Relaxed structures: amorphous Fe66B28Ga6

A learned potential made each cell by melting and quenching, and DFT then relaxed it at 0 K.

A cell of the glass, with its volume free (28 B, 66 Fe and 6 Ga atoms), relaxed in r2SCAN:
100
Lattice="10.049 0 0 0 10.049 0 0 0 10.049" pbc="T T T"
Fe 7.393 0.992 0.108
B 3.431 0.151 0.31
Fe 7.533 5.715 0.542
B 9.727 6.784 0.524
B 5.51 2.157 0.71
B 9.227 0.284 0.836
Fe 3.359 2.13 0.779
Fe 9.361 2.326 0.786
Fe 1.313 0.723 0.898
Fe 2.838 4.397 1.089
Fe 6.181 7.749 1.233
Fe 3.007 8.429 1.29
Fe 5.2 0.188 1.402
Fe 9.981 4.783 1.4
B 1.224 2.985 1.484
Fe 5.509 4.179 1.51
B 7.899 3.852 1.597
Fe 0.142 8.756 1.688
Fe 1.49 6.609 1.767
Ga 4.096 6.349 1.882
Fe 7.557 9.536 2.038
B 3.161 0.42 2.076
Fe 8.687 7.051 2.238
Fe 7.077 1.969 2.26
Fe 4.534 2.382 2.801
B 8.219 5.109 2.844
Fe 6.282 6.173 2.992
Fe 1.87 1.796 3.124
Fe 9.402 3.254 3.084
Ga 9.59 0.67 3.213
Fe 4.873 8.509 3.209
B 5.744 0.556 3.343
Fe 1.916 4.266 3.346
B 7.17 8.01 3.258
Fe 1.952 9.199 3.326
B 0.695 7.596 3.381
Fe 6.786 3.76 3.679
Fe 4.401 4.625 3.891
Fe 10.017 5.836 3.872
Fe 3.793 0.569 4.096
Fe 2.647 6.645 4.113
B 7.973 6.438 4.159
Fe 9.033 8.425 4.314
B 4.784 6.72 4.354
Fe 7.323 10.03 4.377
Fe 5.728 1.986 4.979
Ga 8.184 2.089 5.033
Fe 0.522 2.527 5.085
Fe 6.388 7.885 5.114
B 5.358 9.812 5.124
Fe 3.032 2.849 5.237
Fe 8.639 4.478 5.254
Fe 6.428 5.502 5.302
Ga 1.902 0.513 5.512
B 3.104 4.996 5.467
Fe 0.996 7.826 5.458
Fe 3.635 8.492 5.596
Fe 1.013 4.847 5.766
Fe 9.591 0.258 5.941
B 6.778 3.605 5.891
B 2.453 6.489 6.226
Fe 8.569 6.774 6.183
B 7.789 9.071 6.203
B 6.563 0.467 6.274
Fe 4.529 6.367 6.435
Fe 4.826 3.857 6.567
Fe 4.268 0.985 6.684
B 6.516 6.846 6.87
B 1.494 3.05 6.979
Fe 9.412 2.921 7.158
B 9.272 5.064 7.171
Fe 5.623 8.851 7.226
B 3.13 2.674 7.419
Fe 1.674 9.138 7.415
Fe 6.606 2.242 7.504
Fe 0.823 6.597 7.458
Fe 9.348 8.574 7.535
Fe 7.054 4.905 7.624
Fe 2.801 4.769 7.661
B 3.708 9.337 7.848
B 0.716 4.437 7.868
Fe 7.61 0.094 8.027
Fe 3.068 7.258 8.198
Ga 0.051 0.735 8.612
Fe 2.623 1.048 8.599
Fe 8.904 6.495 8.698
B 8.316 2.213 8.784
Fe 6.697 7.324 8.807
Fe 5.135 0.827 9.019
Fe 4.45 3.159 8.96
Fe 9.116 4.187 9.245
Ga 4.898 5.612 9.204
Fe 1.508 3.098 9.311
B 2.649 9.082 9.31
Fe 0.887 8.088 9.503
Fe 4.648 8.425 9.546
Fe 1.318 5.656 9.564
Fe 6.92 3.33 9.809
B 6.49 9.259 9.765
Fe 8.481 8.568 9.983

A cell of the glass, with its volume free (28 B, 66 Fe and 6 Ga atoms), relaxed in r2SCAN:
100
Lattice="10.0803 0 0 0 10.0803 0 0 0 10.0803" pbc="T T T"
B 4.494 3.723 0.198
Fe 2.815 2.569 0.303
Fe 8.201 5.356 0.435
Fe 3.063 0.242 0.849
Fe 8.808 3.021 1.026
B 1.757 4.471 0.959
Ga 7.196 1.287 1.126
Fe 9.047 9.646 1.24
B 0.071 4.734 1.265
Fe 5.159 5.516 1.364
Fe 2.444 6.475 1.434
Fe 4.849 8.309 1.503
Fe 7.347 7.562 1.602
B 7.023 4.17 1.735
B 2.481 8.59 1.756
Fe 5.319 2.849 1.88
Fe 9.702 6.719 1.919
B 0.66 8.473 1.895
Fe 5.024 0.546 2.069
Fe 0.973 2.845 2.12
Fe 1.161 0.395 2.166
B 3.116 1.753 2.365
B 7.179 5.742 2.388
Fe 3.335 3.986 2.454
B 7.429 2.836 2.752
Fe 8.826 4.475 2.935
B 3.52 7.651 2.882
Ga 6.983 9.476 2.999
Fe 9.224 1.468 3.066
Fe 1.168 5.095 3.148
Fe 5.732 6.936 3.251
Fe 9.208 8.544 3.423
Fe 3.139 9.887 3.483
Fe 1.541 7.745 3.59
B 6.226 2.037 3.692
Fe 6.018 4.331 3.699
B 0.041 3.293 4.048
Fe 3.569 5.874 4.01
B 9.904 6.476 3.998
Fe 4.208 2.043 4.17
Fe 7.833 6.18 4.356
Fe 4.383 8.206 4.631
Fe 8.006 2.714 4.737
Ga 0.744 9.941 4.665
B 4.204 4.035 4.775
Fe 2.043 3.601 4.879
Fe 6.021 0.467 4.959
Fe 8.431 0.227 5.146
Ga 6.848 8.166 5.319
B 4.089 0.031 5.379
Fe 9.563 4.868 5.41
Fe 1.589 6.206 5.41
Fe 2.454 1.208 5.71
B 7.42 4.637 5.693
Fe 5.565 5.832 5.651
Fe 9.341 7.647 5.698
Fe 0.226 2.193 5.777
Fe 5.899 3.107 5.899
B 3.603 6.902 6.031
B 3.71 2.876 6.118
Fe 2.52 8.806 6.081
Fe 3.376 4.862 6.522
Fe 4.873 8.616 6.917
B 8.903 9.412 6.93
Fe 4.677 1.232 6.981
B 0.358 6.235 6.995
B 9.021 1.117 7.12
Fe 8.372 3.262 7.076
Fe 6.979 0.514 7.34
Fe 0.95 4.313 7.26
Fe 0.903 0.245 7.395
Fe 2.292 6.804 7.687
Fe 7.382 8.123 7.742
Fe 2.29 2.441 7.83
Fe 6.604 4.823 7.765
Fe 0.111 8.021 7.845
B 6.374 2.531 7.909
Fe 4.637 6.316 7.876
B 0.084 2.171 7.952
Fe 8.795 5.765 8.03
Fe 4.482 3.464 8.127
B 2.01 8.728 8.109
B 5.336 9.862 8.45
Fe 3.168 0.233 8.573
Fe 9.067 9.89 8.908
B 8.383 3.978 9.017
Fe 8.139 1.915 9.053
B 5.147 5.029 9.339
Fe 0.387 3.645 9.496
Fe 3.025 5.033 9.485
Fe 0.743 6.056 9.547
Fe 5.185 1.598 9.589
Ga 6.092 7.05 9.618
Fe 3.413 7.889 9.619
Ga 8.831 7.629 9.802
Fe 0.751 1.248 9.885
Fe 6.522 3.594 9.879
Fe 6.814 9.419 9.907
Fe 1.155 8.71 10
B 4.722 9.675 10.05

A cell of the glass, with its volume free (28 B, 66 Fe and 6 Ga atoms), relaxed in r2SCAN:
100
Lattice="10.0282 0 0 0 10.0282 0 0 0 10.0282" pbc="T T T"
Fe 6.708 0.153 0.272
B 4.84 4.259 0.253
Fe 3.27 5.854 0.343
Fe 4.327 9.548 0.296
Fe 5.382 2.184 0.63
Fe 1.029 4.839 0.608
Fe 5.644 6.163 0.558
Fe 8.981 0.516 0.654
B 7.363 2.18 0.745
Ga 3.06 1.663 0.804
Fe 1.386 9.954 0.859
Fe 8.219 8.106 1.216
Fe 8.678 5.416 1.433
Fe 8.982 3.034 1.456
Fe 0.777 7.452 1.521
Fe 3.207 7.841 1.585
B 0.342 1.63 1.755
Fe 3.424 3.882 1.901
B 5.541 0.423 1.979
Fe 5.745 8.389 1.977
Fe 6.097 3.926 2.232
B 2.286 5.839 2.223
B 7.352 9.752 2.252
Fe 7.187 1.676 2.732
Fe 1.029 3.544 2.67
Ga 6.897 6.445 2.745
B 9.03 7.054 2.743
B 1.605 9.076 2.725
Fe 4.43 6 2.833
Fe 1.983 1.32 2.885
Fe 3.651 9.769 2.857
Fe 9.643 10.002 2.875
Fe 4.521 1.962 2.988
Fe 0.48 5.714 3.285
B 4.445 7.984 3.485
Ga 8.323 3.855 3.649
B 4.424 3.967 3.717
Fe 2.491 7.505 3.904
Fe 0.201 8.051 3.956
Fe 7.899 8.7 3.966
Fe 5.714 9.998 4.129
Fe 9.951 1.899 4.201
Fe 2.629 5.064 4.197
Fe 6.042 5.057 4.462
Fe 2.783 2.745 4.606
Fe 8.51 6.225 4.669
Fe 1.783 9.891 4.68
Fe 5.937 7.543 4.814
Fe 5.638 2.756 5.005
B 3.925 8.778 4.957
Fe 7.681 1.551 5.166
Fe 0.344 4.049 5.242
B 4.236 4.329 5.504
Fe 3.845 0.772 5.61
Ga 1.193 6.337 5.738
B 7.048 9.66 5.697
B 9.415 7.751 5.786
B 0.899 8.577 5.841
Fe 9.3 9.919 5.788
Fe 3.925 6.517 5.895
Fe 7.849 4.156 6.033
B 6.939 6.06 6.043
B 5.9 1.061 6.244
Fe 1.537 1.523 6.397
B 5.755 4.594 6.424
Fe 2.399 4.328 6.609
Fe 7.618 7.961 6.595
Fe 5.265 9.039 6.664
Fe 9.264 2.383 6.817
Fe 2.72 8.622 6.765
B 5.72 6.989 6.93
Fe 4.04 2.709 7.059
Fe 9.085 6.003 7.074
Fe 6.59 2.892 7.499
Fe 7.449 0.39 7.627
Fe 0.29 8.047 7.708
B 1.969 2.735 7.904
Fe 0.424 4.164 8.021
B 8.351 4.13 8.124
Fe 4.566 5.036 8.082
Fe 6.946 5.799 8.109
Ga 2.112 6.154 8.227
Ga 0.028 0.398 8.325
B 3.977 9.313 8.283
Fe 5.175 1.042 8.369
Fe 2.618 0.817 8.529
Fe 4.552 7.364 8.617
B 5.863 9.086 8.662
Fe 8.187 8.388 8.826
B 5.082 3.146 8.908
Fe 8.387 2.23 9.044
Fe 2.984 3.658 9.341
Fe 2.208 8.373 9.288
Fe 9.674 6.492 9.471
B 9.253 4.112 9.709
Fe 0.816 2.366 9.773
Fe 7.001 4.132 9.842
B 7.553 6.585 9.923
B 6.32 8.032 9.949
B 0.005 8.6 9.904

A cell of the glass, with its volume free (28 B, 66 Fe and 6 Ga atoms), relaxed in r2SCAN:
100
Lattice="10.0332 0 0 0 10.0332 0 0 0 10.0332" pbc="T T T"
B 3.754 6.711 0.128
Ga 9.328 1.842 0.152
B 7.817 8.114 0.403
Fe 5.697 0.875 0.465
Fe 1.991 7.679 0.523
Fe 3.386 9.995 0.62
Ga 1.017 0.028 0.675
Fe 2.593 4.896 0.714
Fe 2.238 2.351 0.845
Fe 4.752 3.428 0.834
Fe 5.052 8.297 0.804
Fe 8.14 6.047 0.97
Fe 9.717 8.001 0.99
Fe 7.774 0.039 1.126
Ga 7.236 3.686 1.103
Fe 5.383 5.874 1.056
Fe 9.877 3.888 1.27
B 4.125 1.56 1.801
B 1.558 3.939 2.29
B 4.046 4.837 2.298
Fe 0.763 5.99 2.286
Fe 3.286 6.683 2.261
B 3.656 8.724 2.549
B 6.902 6.315 2.568
Fe 7.612 8.242 2.614
Fe 8.406 2.121 2.68
Fe 5.961 2.275 2.723
Fe 5.5 9.913 2.655
Fe 2.471 0.5 2.849
Fe 9.654 9.99 2.758
Fe 3.279 3.126 2.962
B 9.481 7.523 3.032
Fe 1.497 8.339 3.011
Fe 8.663 4.996 3.127
Fe 0.743 2.211 3.241
Fe 5.848 4.762 3.203
B 7.512 0.286 3.327
Fe 5.324 7.481 3.282
B 4.226 1.346 3.628
B 2.048 6.463 3.912
B 3.393 7.555 4.242
B 9.291 3.163 4.289
Fe 1.233 4.426 4.326
B 0.8 0.427 4.445
Fe 3.842 5.408 4.355
Fe 7.247 3.492 4.491
Fe 7.502 6.632 4.598
Fe 4.075 9.449 4.587
Fe 0.18 6.647 4.734
Fe 9.245 8.798 4.833
Fe 5.946 1.242 4.915
Fe 6.689 9.085 4.915
Fe 8.648 1.094 5.007
Ga 4.643 3.251 5.062
Fe 2.624 1.523 5.164
B 5.911 5.089 5.291
Fe 1.895 8.81 5.366
Fe 9.029 4.747 5.616
Fe 5.274 7.09 5.66
Fe 0.546 2.568 5.856
B 8.541 2.854 6.009
Ga 2.246 6.29 6.114
B 8.846 6.679 6.289
B 4.789 0.071 6.397
Fe 0.675 0.362 6.614
Ga 2.42 3.725 6.669
B 8.729 9.793 6.722
B 2.976 0.168 6.782
Fe 6.663 3.264 6.756
Fe 7.111 5.654 6.901
Fe 7.551 8.111 6.88
Fe 0.151 8.031 7.027
Fe 3.583 8.145 6.963
Fe 4.567 5.055 7.091
B 5.666 8.748 7.103
Fe 6.775 0.573 7.193
Fe 4.343 1.991 7.179
B 9.504 3.637 7.273
Fe 0.229 5.583 7.461
Fe 8.81 1.731 7.714
Fe 5.22 7.08 8.4
Fe 1.862 9.077 8.408
Fe 2.169 1.439 8.462
Fe 2.477 6.326 8.51
Fe 4.423 9.937 8.459
Fe 8.508 6.865 8.673
Fe 3.437 3.559 8.822
Fe 9.1 9.425 8.842
Fe 6.105 2.477 8.874
Fe 0.937 3.572 8.912
Fe 8.59 4.146 9.006
B 0.518 7.564 8.985
Fe 6.659 8.989 9.042
Fe 6.359 4.93 9.072
B 7.461 0.884 9.216
B 3.565 8.211 9.228
B 4.293 5.295 9.298
B 4.051 1.734 9.524
B 6.687 6.967 9.825
Fe 0.373 5.758 9.936
